Relaxed structures: amorphous Al0.8Tb0.2O0.91N0.39 on 4H-SiC

The learned potential PET-MAD made the insulator by melting and quenching. DFT then relaxed each cell, the stacks only partly.

A periodic stack with two interfaces, and hydrogen caps where the channel is cut (Al40C120H24N22O54Si120Tb10), relaxed in r2SCAN:
390
Lattice="9.2284 5.328 0 -9.2284 5.328 0 0 0 45.4978" pbc="T T T"
Si 3.074 5.319 0.028
Si 1.543 7.989 0.011
Si -6.099 5.307 0.107
Si 6.151 5.31 0.076
Si 4.606 7.968 0.181
C -0.002 1.752 0.547
C -7.691 4.444 0.616
C -1.507 4.425 0.575
C 1.553 4.402 0.565
C 4.614 4.436 0.63
C -6.134 7.093 0.614
C -3.087 7.082 0.572
C 0.008 7.093 0.611
C -1.538 9.749 0.621
C -4.575 4.422 0.717
C 3.061 7.081 0.673
C 6.16 7.079 0.666
Si -3.068 1.771 2.543
Si 0.002 1.774 2.475
Si 3.078 1.779 2.502
Si -1.526 4.438 2.485
Si 1.538 4.43 2.472
Si 4.611 4.438 2.527
Si -3.08 7.095 2.491
Si 0.002 7.097 2.494
Si 3.065 7.095 2.544
Si -1.535 9.764 2.515
Si 1.53 9.77 2.517
Si -4.601 4.444 2.56
C -1.538 0.888 3.142
C 1.538 0.888 3.142
C -6.152 3.552 3.142
C -3.076 3.552 3.142
C 0 3.552 3.142
C 3.076 3.552 3.142
C 6.152 3.552 3.142
C -4.614 6.216 3.142
C -1.538 6.216 3.142
C 1.538 6.216 3.142
C 4.614 6.216 3.142
C 0 8.88 3.142
Si -1.538 0.888 5.036
Si 1.538 0.888 5.036
Si -6.152 3.552 5.036
Si -3.076 3.552 5.036
Si 0 3.552 5.036
Si 3.076 3.552 5.036
Si 6.152 3.552 5.036
Si -4.614 6.216 5.036
Si -1.538 6.216 5.036
Si 1.538 6.216 5.036
Si 4.614 6.216 5.036
Si 0 8.88 5.036
C -3.076 1.776 5.666
C 0 1.776 5.666
C 3.076 1.776 5.666
C -7.69 4.44 5.666
C -4.614 4.44 5.666
C -1.538 4.44 5.666
C 1.538 4.44 5.666
C 4.614 4.44 5.666
C 7.69 4.44 5.666
C -3.076 7.104 5.666
C 0 7.104 5.666
C 3.076 7.104 5.666
Si -3.076 1.776 7.554
Si 0 1.776 7.554
Si 3.076 1.776 7.554
Si -7.69 4.44 7.554
Si -4.614 4.44 7.554
Si -1.538 4.44 7.554
Si 1.538 4.44 7.554
Si 4.614 4.44 7.554
Si 7.69 4.44 7.554
Si -3.076 7.104 7.554
Si 0 7.104 7.554
Si 3.076 7.104 7.554
C 0 0 8.178
C -4.614 2.664 8.178
C -1.538 2.664 8.178
C 1.538 2.664 8.178
C 4.614 2.664 8.178
C -6.152 5.328 8.178
C -3.076 5.328 8.178
C 0 5.328 8.178
C 3.076 5.328 8.178
C 6.152 5.328 8.178
C -1.538 7.992 8.178
C 1.538 7.992 8.178
Si 0 0 10.071
Si -4.614 2.664 10.071
Si -1.538 2.664 10.071
Si 1.538 2.664 10.071
Si 4.614 2.664 10.071
Si -6.152 5.328 10.071
Si -3.076 5.328 10.071
Si 0 5.328 10.071
Si 3.076 5.328 10.071
Si 6.152 5.328 10.071
Si -1.538 7.992 10.071
Si 1.538 7.992 10.071
C -3.076 1.776 10.702
C 0 1.776 10.702
C 3.076 1.776 10.702
C -7.69 4.44 10.702
C -4.614 4.44 10.702
C -1.538 4.44 10.702
C 1.538 4.44 10.702
C 4.614 4.44 10.702
C 7.69 4.44 10.702
C -3.076 7.104 10.702
C 0 7.104 10.702
C 3.076 7.104 10.702
H -3.076 1.776 11.772
H 0 1.776 11.772
H 3.076 1.776 11.772
H -7.69 4.44 11.772
H -4.614 4.44 11.772
H -1.538 4.44 11.772
H 1.538 4.44 11.772
H 4.614 4.44 11.772
H 7.69 4.44 11.772
H -3.076 7.104 11.772
H 0 7.104 11.772
H 3.076 7.104 11.772
H -3.076 1.776 15.632
H 0 1.776 15.632
H 3.076 1.776 15.632
H -7.69 4.44 15.632
H -4.614 4.44 15.632
H -1.538 4.44 15.632
H 1.538 4.44 15.632
H 4.614 4.44 15.632
H 7.69 4.44 15.632
H -3.076 7.104 15.632
H 0 7.104 15.632
H 3.076 7.104 15.632
C -3.076 1.776 16.702
C 0 1.776 16.702
C 3.076 1.776 16.702
C -7.69 4.44 16.702
C -4.614 4.44 16.702
C -1.538 4.44 16.702
C 1.538 4.44 16.702
C 4.614 4.44 16.702
C 7.69 4.44 16.702
C -3.076 7.104 16.702
C 0 7.104 16.702
C 3.076 7.104 16.702
Si 0 0 17.333
Si -4.614 2.664 17.333
Si -1.538 2.664 17.333
Si 1.538 2.664 17.333
Si 4.614 2.664 17.333
Si -6.152 5.328 17.333
Si -3.076 5.328 17.333
Si 0 5.328 17.333
Si 3.076 5.328 17.333
Si 6.152 5.328 17.333
Si -1.538 7.992 17.333
Si 1.538 7.992 17.333
C 0 0 19.227
C -4.614 2.664 19.227
C -1.538 2.664 19.227
C 1.538 2.664 19.227
C 4.614 2.664 19.227
C -6.152 5.328 19.227
C -3.076 5.328 19.227
C 0 5.328 19.227
C 3.076 5.328 19.227
C 6.152 5.328 19.227
C -1.538 7.992 19.227
C 1.538 7.992 19.227
Si -3.076 1.776 19.85
Si 0 1.776 19.85
Si 3.076 1.776 19.85
Si -7.69 4.44 19.85
Si -4.614 4.44 19.85
Si -1.538 4.44 19.85
Si 1.538 4.44 19.85
Si 4.614 4.44 19.85
Si 7.69 4.44 19.85
Si -3.076 7.104 19.85
Si 0 7.104 19.85
Si 3.076 7.104 19.85
C -3.076 1.776 21.738
C 0 1.776 21.738
C 3.076 1.776 21.738
C -7.69 4.44 21.738
C -4.614 4.44 21.738
C -1.538 4.44 21.738
C 1.538 4.44 21.738
C 4.614 4.44 21.738
C 7.69 4.44 21.738
C -3.076 7.104 21.738
C 0 7.104 21.738
C 3.076 7.104 21.738
Si -1.538 0.888 22.369
Si 1.538 0.888 22.369
Si -6.152 3.552 22.369
Si -3.076 3.552 22.369
Si 0 3.552 22.369
Si 3.076 3.552 22.369
Si 6.152 3.552 22.369
Si -4.614 6.216 22.369
Si -1.538 6.216 22.369
Si 1.538 6.216 22.369
Si 4.614 6.216 22.369
Si 0 8.88 22.369
C -1.538 0.888 24.262
C 1.538 0.888 24.262
C -6.152 3.552 24.262
C -3.076 3.552 24.262
C 0 3.552 24.262
C 3.076 3.552 24.262
C 6.152 3.552 24.262
C -4.614 6.216 24.262
C -1.538 6.216 24.262
C 1.538 6.216 24.262
C 4.614 6.216 24.262
C 0 8.88 24.262
Si -3.071 1.776 24.874
Si -0.004 1.772 24.9
Si 3.075 1.775 24.913
Si -4.618 4.437 24.893
Si -1.54 4.437 24.883
Si 1.544 4.441 24.883
Si 4.613 4.447 24.913
Si 7.689 4.44 24.9
Si -7.69 4.454 24.903
Si -3.076 7.105 24.899
Si -0.006 7.107 24.87
Si 3.07 7.106 24.891
C 1.541 4.444 26.742
C -0.019 7.127 26.728
C -3.072 1.781 26.756
C -0.015 1.775 26.802
C 3.072 1.783 26.827
C -4.618 4.435 26.78
C -1.553 4.445 26.764
C 7.683 4.445 26.792
C -7.686 4.49 26.798
C 4.611 4.475 26.838
C -3.087 7.112 26.804
C 3.049 7.125 26.792
Si 1.495 8.053 27.323
Si -1.546 2.675 27.39
Si 1.521 2.678 27.376
Si 4.611 2.683 27.441
Si -3.085 5.337 27.391
Si -0.009 5.352 27.363
Si 6.175 5.352 27.399
Si -1.546 7.992 27.404
Si 4.606 7.98 27.357
Si -6.13 5.328 27.487
Si 3.031 5.346 27.463
Si 9.223 5.328 27.502
O 1.373 2.764 29.041
O -3.124 5.217 29.036
N 0.051 5.346 29.04
O 4.792 7.851 29.025
O 1.296 8.069 28.974
O 4.63 2.718 29.063
O -6.003 5.282 29.099
O 6.211 5.566 29.13
O -1.509 8.02 29.062
N -1.561 2.695 29.232
N 2.978 5.486 29.203
N -0.134 10.566 29.201
Al -3.149 3.599 29.728
Al -0.037 3.702 29.683
Al 1.382 6.425 29.71
Al 4.594 5.983 29.913
Al -1.428 0.902 29.963
Al -0.154 8.871 29.98
Tb 2.983 3.151 30.587
Al -5.295 5.235 30.689
Tb -3.052 7.812 30.772
O 4.838 4.38 31.095
O -3.836 4.045 31.257
N 0.742 6.965 31.294
O 0.344 3.722 31.446
N -5.057 6.846 31.49
O 4.426 6.801 31.477
N -1.118 9.126 31.639
O -6.233 4.121 31.727
O -1.387 1.288 31.797
O 1.311 0.987 32.236
Al 0.85 5.418 32.24
Al -4.93 3.028 32.277
Al 0.101 2.167 32.39
Al 4.322 5.341 32.508
Al 0.019 8.024 32.655
N 2.524 4.885 32.868
Al 7.523 5.091 32.886
Al -7.173 4.937 32.994
O -3.016 6.63 33.18
Al -4.779 6.748 33.303
O -0.033 6.197 33.608
O 1.306 8.768 33.617
N 5.796 5.287 33.68
O 0.394 2.853 34.012
N 4.303 7.868 34.08
Al 2.138 3.667 34.238
N -5.891 5.515 34.218
Al -1.65 6.638 34.225
O -1.234 8.354 34.203
N 3.829 2.837 34.542
O 8.388 5.609 34.624
Tb 2.065 6.879 34.806
Al 5.633 6.845 34.942
Al 5.072 4.174 35.023
Al -5.428 3.997 35.133
Al -0.247 1.849 35.421
O 1.852 4.652 35.607
Al -6.142 6.742 35.609
Al -1.221 9.435 35.565
O -1.757 5.919 35.779
N -2.058 2.472 36.055
O -4.071 4.365 36.132
O 4.796 5.689 36.076
O 1.386 1.693 36.182
O 2.491 8.841 36.206
O 6.322 3.751 36.252
Al -2.353 4.366 36.288
O 1.286 6.686 36.873
O -0.411 8.804 36.948
O -5.235 6.423 37.066
Al 1.76 5.065 37.282
Al 1.246 8.363 37.349
Al 5.213 4.745 37.72
Tb -2.081 7.332 37.725
Al -4.486 4.876 37.847
Al -2.831 2.255 37.974
O -2.521 5.047 38.043
O 3.391 4.813 38.052
O -4.332 3.08 38.375
Tb 2.23 1.439 38.589
O 0.733 4.476 38.61
N 6.357 5.878 38.697
O 5.541 3.205 38.798
O 0.389 0.573 38.977
O -1.439 2.839 38.95
O 1.468 8.332 39.067
O -5.569 5.209 39.222
Al -1.031 4.649 39.274
O -0.823 6.592 39.373
Al -1.072 1.176 39.542
Tb 2.564 4.748 40.087
Tb 3.427 8.619 40.069
Al 0.516 7.414 40.236
N 2.846 2.584 40.447
Al 4.728 2.853 40.362
Al 6.092 5.45 40.467
O -1.243 4.612 41.052
N 4.74 4.586 41.244
N 1.844 6.533 41.21
N 7.546 6.148 41.252
O -3.835 6.988 41.419
O -0.389 8.283 41.487
O -4.555 3.601 41.871
O -7.128 4.431 41.856
Tb -1.841 6.569 42.194
Tb -6.073 6.707 42.368
Tb 0.003 3.473 42.503
Al 0.576 9.148 42.668
Al 7.568 6.077 43.025
Al 1.649 6.309 43.003
Al -3.293 3.481 43.103
Al -5.991 3.625 43.074
Al 4.626 4.517 43.071
N 1.614 2.441 43.633
N -1.752 2.524 43.691
N 0.156 5.388 43.652
O -0.202 10.492 43.746
O 4.521 2.897 43.827
O -3.024 5.117 43.812
O 3.179 5.412 43.81
N 1.69 8.032 43.777
O 6.102 5.306 43.855
O -1.536 7.977 43.857
O -4.645 2.716 44.043
O -5.908 5.151 43.996
Si 1.569 2.602 45.311
Si 0.04 5.329 45.374
Si -1.554 2.642 45.455
Si 4.604 2.667 45.474
Si -3.055 5.292 45.483
Si -1.533 7.963 45.455
Si -0.009 10.624 45.476
